Relaxed structures: P63mc PbI2(0001) on R-3m Ca2AsI(0001)

2 cells of PbI2(0001) on 2 of Ca2AsI(0001), with [11-20] along [11-20]; the film is strained by −4.3% and −4.3% in the plane and +4.2% along its normal. The learned potential PET-MAD placed the film on the substrate, for up to three pairs of terminations. DFT then relaxed up to 6 Å on each side of the interface, with the rest of the substrate held and the rest of the film rigid, and the same atoms of each slab alone.

The interface (6 As, 12 Ca, 22 I and 8 Pb atoms), relaxed in r2SCAN+rVV10:
48
Lattice="-2.186 3.7862 0 -6.5579 -3.7862 0 0 0 64" pbc="T T F"
I -2.314 1.185 6.503
Ca -2.337 3.697 8.517
Ca -4.257 0.061 8.708
As -6.56 -1.265 9.936
As -4.376 2.517 10.195
Ca -6.616 1.226 11.461
Ca -2.135 1.288 11.544
I -4.372 0 13.753
I 0 0 13.753
Ca -6.558 -1.262 16.012
Ca -2.186 -1.262 16.012
As -4.372 -2.524 17.455
As -2.186 1.262 17.455
Ca -4.372 0 18.898
Ca 0 0 18.898
I -6.558 -1.262 21.157
I -2.186 -1.262 21.157
Ca -4.324 -2.493 23.441
Ca -2.234 1.238 23.368
As -6.552 -3.779 24.714
As -4.379 0 24.963
Ca -6.67 -1.323 26.179
Ca -2.052 -1.18 26.355
I -2.071 1.336 28.352
I -6.274 -1.075 31.496
I -1.935 -1.097 31.582
Pb -4.118 -2.355 33.511
Pb -1.912 1.442 33.526
I -6.3 -3.615 35.523
I -4.101 0.18 35.489
I -6.298 -1.082 38.861
I -1.927 -1.082 38.861
Pb -6.299 -3.604 40.849
Pb -4.113 0.182 40.849
I -4.112 -2.343 42.836
I -1.925 1.443 42.836
I -6.297 -1.076 46.217
I -1.925 -1.076 46.217
Pb -4.111 -2.34 48.21
Pb -1.925 1.446 48.21
I -6.297 -3.6 50.2
I -4.111 0.186 50.2
I -6.292 -1.077 53.561
I -1.92 -1.077 53.561
Pb -6.3 -3.603 55.543
Pb -4.114 0.183 55.543
I -4.114 -2.344 57.532
I -1.928 1.442 57.532

The strained slab of P63mc PbI2(0001) alone (16 I and 8 Pb atoms), relaxed in r2SCAN+rVV10:
24
Lattice="-2.186 3.7862 0 -6.5579 -3.7862 0 0 0 40.32" pbc="T T F"
I -6.303 -1.085 7.157
I -1.931 -1.084 7.158
Pb -4.112 -2.346 9.149
Pb -1.927 1.441 9.148
I -6.302 -3.608 11.133
I -4.114 0.178 11.135
I -6.303 -1.08 14.491
I -1.931 -1.08 14.491
Pb -6.303 -3.603 16.48
Pb -4.117 0.184 16.48
I -4.116 -2.342 18.466
I -1.93 1.444 18.466
I -6.302 -1.074 21.847
I -1.93 -1.074 21.847
Pb -4.115 -2.338 23.84
Pb -1.929 1.448 23.84
I -6.301 -3.599 25.83
I -4.115 0.188 25.83
I -6.296 -1.076 29.191
I -1.924 -1.076 29.191
Pb -6.304 -3.602 31.173
Pb -4.118 0.184 31.173
I -4.119 -2.342 33.163
I -1.933 1.444 33.163
